Relaxed structures: amorphous Ge44Hf25Zr20Si11 oxide

A learned potential made each cell by melting and quenching, and DFT then relaxed it at 0 K.

A cell of the glass, with its volume free (Ge15Hf8O68Si4Zr7), relaxed in r2SCAN+rVV10:
102
Lattice="11.0098 0 0 0 11.0098 0 0 0 11.0098" pbc="T T T"
O 0.911 1.79 0.145
O 9.658 4.448 0.12
Zr 8.454 10.895 0.136
Ge 4.434 7.493 0.285
O 6.09 8.256 0.398
O 2.785 10.814 0.392
O 7.201 1.358 0.474
O 1.25 4.77 0.479
O 3.771 5.845 0.52
O 10.502 7.218 0.645
O 7.241 5.734 0.809
Si 10.839 4.449 1.211
Ge 5.681 1.203 1.318
O 4.061 2.116 1.584
O 9.779 0.381 1.742
Ge 0.192 1.414 1.665
O 1.526 8.959 1.672
O 5.101 10.571 1.774
O 4.215 8.289 1.94
O 5.45 4.334 2.019
Ge 6.048 8.936 2.116
O 7.613 9.837 2.089
O 10.872 3.086 2.191
Ge 6.862 5.315 2.464
O 10.904 5.453 2.489
Zr 0.29 7.518 2.468
Zr 3.107 10.088 2.457
O 1.491 0.724 2.643
Ge 4.154 3.471 2.772
O 6.508 7.144 2.766
O 6.449 1.668 2.88
O 2.557 4.056 2.971
O 8.33 4.852 3.265
O 9.848 8.425 3.307
Zr 9.054 10.136 3.651
O 3.504 0.343 4.008
Hf 0.948 4.553 4.132
O 1.238 6.66 4.077
O 5.592 8.995 4.136
O 2.709 9.032 4.305
O 6.179 5.243 4.417
O 4.648 3.043 4.464
Ge 6.007 7.21 4.476
O 10.712 10.908 4.472
Ge 6.156 1.947 4.567
Zr 1.436 0.712 4.721
O 4.356 6.641 4.814
O 0.871 2.58 5.08
O 7.487 2.875 5.167
O 10.161 4.52 5.196
Hf 8.072 4.827 5.279
O 8.115 9.593 5.276
O 7.544 7.056 5.37
Hf 2.577 7.304 5.423
Hf 4.369 10.166 5.448
O 5.78 0.558 5.501
O 2.273 4.972 5.675
Hf 4.639 4.737 5.867
O 2.573 0.069 6.342
Si 8.068 8.42 6.431
O 9.546 7.594 6.498
Hf 10.423 3.008 6.595
O 3.764 8.642 6.704
O 9.746 1.186 6.859
O 6.377 4.645 6.919
O 3.95 3.371 7.148
O 1.379 7.49 7.065
O 3.727 6.056 7.237
O 8.738 3.927 7.27
O 6.671 8.164 7.322
Ge 10.84 8.18 7.501
O 0.09 9.932 7.512
Hf 2.466 4.401 7.834
O 8.519 9.485 7.832
O 0.682 3.602 7.879
O 4.672 10.874 7.948
Ge 9.637 10.858 7.948
O 6.691 1.825 8.042
Ge 7.191 3.515 8.031
Ge 2.892 10.994 8.043
Zr 3.244 7.655 8.441
O 2.4 1.397 8.854
O 2.345 9.596 8.938
Ge 5.823 0.68 9.052
O 10.629 7.506 9.092
O 2.228 5.942 9.283
Zr 7.017 8.251 9.299
O 8.066 6.524 9.401
O 9.412 0.521 9.545
O 4.985 7.462 9.463
O 7.271 3.866 9.727
O 6.77 10.381 9.734
O 3.07 3.748 9.986
O 4.874 1.282 10.425
Ge 8.165 5.171 10.495
Si 10.192 8.223 10.462
O 2.812 8.016 10.611
O 8.7 8.868 10.558
O 0.107 9.596 10.562
Hf 2.836 1.839 10.704
Si 2.575 5.154 10.674
Ge 1.824 9.467 10.832

A cell of the glass, with its volume free (Ge15Hf9O68Si3Zr7), relaxed in r2SCAN+rVV10:
102
Lattice="11.0548 0 0 0 11.0548 0 0 0 11.0548" pbc="T T T"
Ge 1.072 1.285 0.026
Zr 7.701 10 0.016
O 2.143 2.621 0.076
O 6.966 0.961 0.204
Ge 8.323 4.877 0.335
O 3.54 7.914 0.626
O 5.835 9.593 0.588
Hf 3.934 9.846 0.554
O 10.588 1.796 0.672
O 2.121 0.091 0.894
O 1.417 6.306 0.92
O 4.105 5.458 1.214
O 9.168 10.8 1.211
Zr 2.258 4.291 1.264
O 10.864 8.26 1.32
O 9.37 5.914 1.479
O 4.525 1.146 1.567
Zr 6.3 2.42 1.574
O 7.273 4.266 1.563
Si 4.107 6.917 1.839
O 8.192 8.628 1.794
Si 9.678 1.163 1.867
O 0.444 3.962 2.103
Ge 1.14 7.426 2.335
O 5.519 7.501 2.333
Ge 3.071 0.655 2.388
O 8.44 2.093 2.369
O 3.531 9.988 2.64
Ge 10.396 5.132 2.701
Ge 6.793 8.569 2.82
Hf 10.09 9.587 2.785
O 3.26 3.688 2.871
O 2.917 7.231 2.966
O 10.495 0.482 3.082
O 1.856 1.416 3.331
O 1 8.993 3.275
O 6.509 10.256 3.266
O 6.024 2.896 3.549
O 0.212 6.434 3.471
O 9.336 4.582 3.953
Zr 7.941 3.01 4.297
O 7.166 7.769 4.4
O 5.372 5.598 4.457
Hf 2.748 8.884 4.51
O 9.203 9.457 4.5
Hf 4.239 3.935 4.574
Ge 6.569 10.972 4.865
O 7.748 1.162 4.993
Ge 1.92 1.21 5.092
O 4.567 8.332 5.109
Ge 5.712 7.051 5.293
O 5.01 0.31 5.414
O 2.257 10.598 5.352
O 3.29 2.239 5.482
O 1.813 7.624 5.636
O 3.065 5.019 5.709
Ge 8.423 8.484 5.722
O 9.519 2.997 5.814
O 7.52 4.518 5.787
O 9.316 7.027 5.763
Hf 9.671 5.169 6.029
O 7.04 9.763 6.142
O 0.846 1.917 6.208
O 5.455 3.166 6.231
Ge 1.991 6.129 6.501
O 0.47 5.273 6.627
O 6.526 7.174 6.849
Ge 10.313 1.92 6.896
Zr 4.459 1.421 7.002
Si 6.7 3.866 7.026
O 9.792 0.319 7.174
O 8.768 8.936 7.504
O 7.546 2.703 7.792
O 8.918 5.177 7.93
O 0.842 9.478 7.859
O 2.957 0.56 7.988
O 2.759 6.591 8.018
Ge 7.188 10.067 7.967
O 5.98 0.344 8.105
O 6.1 4.862 8.197
O 10.512 2.712 8.491
Hf 10.127 10.008 8.563
O 4.853 2.571 8.699
Ge 2.025 10.39 8.712
Hf 6.605 6.82 8.843
Ge 9.468 3.977 9.06
O 6.648 8.858 9.148
O 8.186 11.045 9.21
Hf 6.687 1.905 9.441
O 0.696 0.222 9.689
Zr 4.559 4.407 9.692
O 4.892 6.478 9.716
O 0.628 7.359 9.656
O 3.014 9.405 9.787
Hf 2.541 6.936 9.934
O 8.149 3.405 10.16
O 2.699 4.913 10.15
O 9.35 8.909 10.172
O 10.078 4.917 10.441
O 7.883 6.341 10.395
Zr 10.168 7.134 10.824
O 5.628 3.228 10.888

A cell of the glass, with its volume free (Ge15Hf8O66Si4Zr6), relaxed in r2SCAN+rVV10:
99
Lattice="11.1017 0 0 0 11.1017 0 0 0 11.1017" pbc="T T T"
Si 8.204 10.306 0.158
Ge 4.321 9.393 0.383
O 4.67 4.895 0.598
O 5.222 10.883 0.671
O 0.574 6.553 0.778
O 0.082 1.128 1.237
Ge 10.815 5.112 1.267
O 7.331 6.384 1.343
Zr 1.678 2.382 1.466
O 7.907 3.497 1.468
O 3.183 9.222 1.701
O 8.128 9.871 1.723
O 0.901 4.088 1.994
O 3.41 6.579 2.133
O 3.418 3.301 2.241
Ge 7.395 4.934 2.284
Ge 4.109 4.972 2.311
O 9.705 5.265 2.622
O 5.533 8.548 2.726
Ge 3.835 8.076 2.885
O 5.756 4.794 2.98
Hf 6.924 9.74 3.267
O 1.713 1.987 3.558
O 9.958 2.61 3.654
O 6.285 0.382 3.791
Si 9.517 4.154 3.867
O 7.903 4.513 4.004
Ge 2.979 3.159 4.124
O 3.6 4.875 4.155
O 4.636 2.564 4.44
O 3.322 8.301 4.495
Ge 5.646 1.317 5.101
Zr 0.179 2.269 5.183
O 10.42 4.46 5.171
Hf 5.732 4.606 5.167
O 5.803 6.594 5.207
O 7.252 9.253 5.22
O 8.95 6.891 5.533
O 1.971 3.33 5.631
O 0.635 8.824 5.629
O 9.548 10.359 5.569
O 0.73 0.43 5.724
O 6.805 2.559 5.682
Zr 2.262 7.733 6.038
O 4.669 0.387 6.182
O 1.285 5.96 6.177
Si 11.064 10.191 6.165
Si 8.16 10.089 6.33
Zr 7.255 7.256 6.38
O 9.708 2.153 6.561
O 4.44 4.164 6.609
Hf 10.387 6.031 6.556
O 7.153 5.035 6.653
O 7.475 0.372 6.833
Ge 8.035 2.068 6.914
Zr 2.679 4.595 7.203
O 3.413 6.597 7.43
O 8.247 9.037 7.526
O 2.613 8.971 7.619
O 10.491 7.454 7.845
O 10.966 10.12 7.825
O 5.187 9.339 7.895
Ge 4.595 11.007 7.854
O 9.561 4.742 7.978
O 1.316 2.943 8.093
O 2.939 0.564 8.314
Ge 7.749 4.87 8.304
O 7.591 2.947 8.382
O 7.59 6.755 8.39
Hf 4.167 7.897 8.847
Hf 1.592 10.026 8.926
O 5.514 0.772 9.054
O 0.865 5.507 9.065
Hf 9.582 8.586 9.122
O 3.407 3.899 9.168
Hf 10.883 3.801 9.293
O 5.285 6.157 9.283
Ge 2.277 2.104 9.411
O 0.991 0.667 9.783
O 9.752 2.082 9.855
O 0.656 8.467 9.882
O 3.288 9.499 10.04
O 7.469 4.823 10.057
Ge 4.071 5.217 10.147
O 2.902 6.687 10.212
Ge 1.106 6.796 10.238
O 7.662 9.138 10.277
O 9.216 7.167 10.405
Hf 7.22 6.977 10.541
O 1.265 3.075 10.626
O 9.807 10.338 10.619
Ge 10.604 0.833 10.75
Ge 5.009 1.168 10.697
Zr 7.801 2.797 10.752
O 5.289 8.11 10.783
O 3.261 1.56 10.874
O 5.844 2.616 10.98
O 10.039 4.412 10.986
O 7.806 0.748 11.093

A cell of the glass, with its volume free (Ge14Hf8O66Si4Zr7), relaxed in r2SCAN+rVV10:
99
Lattice="10.9242 0 0 0 10.9242 0 0 0 10.9242" pbc="T T T"
Si 10.31 9.173 0.077
O 4.717 0.715 0.218
O 1.923 5.622 0.202
O 8.337 2.454 0.328
O 0.003 7.641 0.272
Hf 6.579 1.155 0.648
O 9.743 4.831 0.584
O 6.097 7.214 0.702
O 0.182 10.441 0.665
Ge 9.826 3.111 0.979
O 2.655 3.144 1.11
Ge 4.41 7.29 1.139
O 8.995 9.103 1.137
Hf 1.306 1.077 1.178
Ge 10.558 6.246 1.288
Hf 6.877 8.886 1.419
O 2.765 10.396 1.383
Ge 2.39 4.804 1.771
O 3.869 5.83 1.973
O 10.639 2.183 2.202
O 6.907 10.78 2.188
O 9.249 6.837 2.348
O 4.853 8.775 2.253
O 6.949 5.222 2.438
O 0.821 5.579 2.414
O 6.717 2.274 2.536
Ge 3.585 9.954 2.847
Ge 9.458 9.048 2.891
O 1.564 0.758 3.164
Ge 6.213 3.803 3.172
O 7.777 8.514 3.334
O 0.146 8.65 3.264
Ge 8.373 5.679 3.447
O 9.299 10.743 3.417
O 4.576 0.36 3.481
O 9.562 4.415 3.545
O 2.236 4.227 3.585
O 4.512 3.35 3.682
Hf 7.417 0.784 4.002
O 2.784 9.013 4.038
Zr 10.907 0.888 4.291
Ge 4.362 1.646 4.629
Hf 0.387 4.599 4.575
O 6.979 4.16 4.716
Ge 3.429 4.51 4.901
O 4.091 6.077 4.939
O 8.838 1.792 4.955
O 8.214 6.568 4.962
Zr 1.156 8.539 5.033
O 0.365 6.58 5.103
Ge 7.469 8.578 5.139
O 7.08 10.281 5.217
O 5.983 1.822 5.299
O 0.244 2.619 5.278
O 5.883 8.021 5.484
O 2.956 1.55 5.605
O 0.336 10.276 5.624
O 9.077 8.619 5.911
O 2.064 4.406 6.075
Ge 6.195 3.677 6.21
O 4.406 3.64 6.251
O 9.987 4.649 6.297
Zr 9.649 6.597 6.533
Hf 4.606 7.14 6.554
O 2.768 8.166 6.6
Hf 9.521 2.636 6.651
O 6.055 5.409 6.889
Zr 2.675 2.72 7.288
O 7.413 3.045 7.287
O 0.159 8.045 7.342
O 9.686 0.844 7.456
Zr 9.602 9.866 7.579
O 8.226 6.668 7.911
O 7.614 9.722 7.874
O 0.735 2.579 7.973
Ge 1.782 8.1 8.083
Si 6.72 6.161 8.237
O 5.572 7.296 8.323
O 4.078 1.985 8.433
O 2.419 6.572 8.645
O 9.351 3.318 8.778
O 4.807 10.061 8.805
O 1.862 9.512 9.034
Ge 6.492 10.395 8.977
O 0.438 4.907 9.136
Si 10.911 3.341 9.185
O 2.911 4.053 9.191
O 6.923 1.161 9.39
Zr 7.374 3.189 9.442
O 6.792 5.058 9.396
O 9.843 9.393 9.505
Si 1.961 5.315 9.555
O 2.35 1.039 10.347
Zr 3.395 10.103 10.259
Hf 3.848 2.475 10.357
O 0.154 2.623 10.654
O 6.827 9.994 10.705
O 5.765 3.006 10.84
O 3.5 8.151 10.888

A cell of the glass, with its volume free (Ge15Hf9O68Si3Zr7), relaxed in r2SCAN+rVV10:
102
Lattice="10.9821 0 0 0 10.9821 0 0 0 10.9821" pbc="T T T"
Ge 4.099 5.107 0.004
Si 7.619 7.372 0.113
O 9.966 10.225 0.155
O 2.921 6.321 0.342
Hf 9.804 5.238 0.519
Hf 2.425 2.339 0.646
O 9.223 7.311 0.623
O 7.405 9.063 0.696
O 2.084 0.438 0.843
O 4.285 1.645 0.957
O 9.534 3.375 1.009
Zr 0.734 9.896 0.983
O 6.366 6.876 1.136
O 0.723 7.909 1.294
Ge 8.631 10.196 1.289
O 4.892 4.523 1.443
O 7.719 0.596 1.688
Zr 6.235 1.903 1.695
Hf 5.267 8.481 1.907
O 1.223 3.025 1.989
O 3.891 10.045 2.074
Ge 10.499 2.57 2.189
O 0.09 5.541 2.216
Zr 2.148 6.619 2.202
O 10.349 0.869 2.349
Hf 6.602 5.278 2.526
O 7.064 3.413 2.607
O 8.489 5.982 2.569
O 3.88 7.362 2.723
Zr 9.996 7.373 2.7
O 9.45 9.375 2.712
O 1.151 10.249 3.005
O 6.522 8.954 3.346
Ge 2.831 10.537 3.406
O 5.609 1.182 3.535
O 1.037 7.697 3.642
O 10.309 3.485 3.718
O 1.904 5.148 3.815
Si 0.281 4.832 3.95
O 3.029 1.151 4
O 5.959 5.975 4.21
Hf 10.274 10.932 4.246
O 10.253 6.063 4.505
O 8.815 1.61 4.596
Ge 4.544 1.825 4.774
O 2.859 9.33 4.809
O 3.946 3.448 4.999
Si 1.356 8.53 4.997
Hf 7.155 8.902 5.141
O 0.301 1.231 5.331
O 0.076 9.423 5.323
O 8.546 10.33 5.314
O 8.135 7.232 5.485
Ge 7.486 0.911 5.6
O 6.321 2.411 5.563
O 0.513 4.218 5.602
Zr 2.594 4.583 5.846
Ge 5.398 6.271 5.814
Hf 10.118 2.663 5.867
O 8.52 4.227 5.945
Ge 9.124 5.895 5.887
O 6.164 10.614 5.87
O 3.701 6.164 6.007
O 1.435 7.36 6.109
O 5.542 8.05 6.146
O 4.037 0.946 6.426
Zr 4.322 9.764 6.709
Ge 6.963 3.527 6.879
O 6.149 5.123 6.896
O 8.149 1.754 7.104
O 9.966 6.194 7.378
O 2.47 9.622 7.399
Ge 0.594 6.869 7.543
O 2.83 3.247 7.554
O 1.67 5.498 7.786
Ge 3.968 1.953 7.923
O 10.853 2.71 7.881
O 5.657 2.44 8.123
O 7.723 3.786 8.516
O 4.959 9.688 8.504
O 0.196 10.9 8.495
O 0.442 8.102 8.739
Ge 1.358 9.605 8.705
O 7.538 10.444 8.725
Zr 1.291 3.942 8.999
Hf 7.288 1.392 9.169
Ge 10.656 1.428 9.152
O 3.366 1.09 9.31
O 7.074 7.821 9.615
O 5.269 5.217 9.672
Ge 6.354 9.502 9.683
O 9.118 1.562 9.859
Ge 6.792 4.374 9.888
O 0.084 5.081 10.05
O 0.881 2.215 10.203
O 2.93 3.873 10.334
O 2.115 9.6 10.289
O 5.945 0.29 10.434
O 6.711 2.833 10.733
O 7.891 5.531 10.686
Hf 3.914 10.802 10.848
O 4.949 9.03 10.949

A cell of the glass, with its volume free (Ge15Hf8O66Si4Zr6), relaxed in r2SCAN+rVV10:
99
Lattice="11.1551 0 0 0 11.1551 0 0 0 11.1551" pbc="T T T"
O 4.338 9.509 0.382
Si 4.754 11.063 0.507
O 5.443 2.673 0.584
O 2.062 4.47 0.595
Zr 3.277 2.68 0.773
O 3.422 0.723 0.921
O 6.331 7.069 0.985
O 11.013 0.612 1.219
Ge 3.552 8.22 1.228
Ge 0.465 4.894 1.433
O 1.867 8.7 1.541
O 5.92 0.168 1.645
O 8.18 1.989 1.743
O 9.959 5.643 1.736
Ge 6.461 1.832 1.787
O 0.084 3.337 2.155
Zr 9.985 1.791 2.497
O 10.363 8.131 2.564
O 3.168 3.109 2.701
O 1.276 6.053 2.685
Ge 0.948 7.83 2.699
O 4.255 7.809 2.754
O 5.338 5.004 2.859
Si 9.557 6.714 2.881
Hf 6.022 6.819 2.86
O 7.999 6.848 3.142
O 5.974 2.46 3.348
Si 5.789 3.927 3.97
O 9.775 0.436 4.06
O 10.149 6.136 4.332
Ge 3.033 3.058 4.372
O 9.368 3.068 4.487
O 1.013 8.012 4.455
O 1.072 10.736 4.732
O 6.981 4.601 4.786
O 5.983 7.722 4.881
O 8.782 8.862 4.938
O 1.702 3.973 5.026
O 3.052 1.486 5.079
O 4.555 3.739 5.094
Zr 1.055 5.964 5.1
Hf 10.682 9.559 5.18
Hf 8.874 4.818 5.412
O 3.356 6.013 5.443
O 7.191 1.5 5.607
Hf 9.155 1.47 5.659
Ge 4.441 7.343 5.774
Ge 1.737 0.661 5.869
Ge 7.507 8.227 5.882
O 3.483 8.761 5.994
O 10.82 4.646 6.149
O 5.039 10.974 6.218
O 0.413 1.828 6.278
O 8 6.611 6.455
O 9.908 10.864 6.579
Ge 5.848 1.295 6.664
Ge 0.742 3.472 6.879
O 0.225 8.901 6.892
O 1.142 6.518 6.965
Ge 3.836 10.062 7.123
O 8.298 4.155 7.225
Hf 4.111 4.53 7.173
O 5.137 6.56 7.234
O 6.987 9.138 7.234
O 2.416 11.072 7.319
O 4.774 2.48 7.393
O 2.381 3.529 7.521
O 9.338 1.753 7.807
Si 0.871 7.825 7.893
Hf 7.162 5.717 8.107
O 6.616 1.012 8.244
Ge 9.87 0.096 8.319
O 5.682 4.455 8.425
O 4.65 9.376 8.531
O 0.138 3.747 8.569
O 2.281 8.227 8.594
O 3.158 5.598 8.729
Hf 6.652 10.241 8.936
O 10.889 7.536 9.023
Zr 9.17 3.347 9.106
O 8.637 10.401 9.111
Zr 3.997 7.395 9.208
O 0.136 0.18 9.342
O 8.85 5.51 9.325
O 6.439 7.089 9.449
Hf 5.61 2.49 9.523
Zr 1.861 4.207 9.684
O 7.393 3.164 9.882
O 3.754 3.307 9.973
Ge 10.033 6.54 10.143
O 5.326 0.432 10.204
O 1.593 2.23 10.598
O 9.981 2.378 10.609
O 6.865 9.451 10.733
Ge 0.151 1.247 10.775
O 0.145 5.453 10.76
Ge 7.245 7.791 10.885
O 3.57 7.049 11.084
O 8.987 7.577 11.082
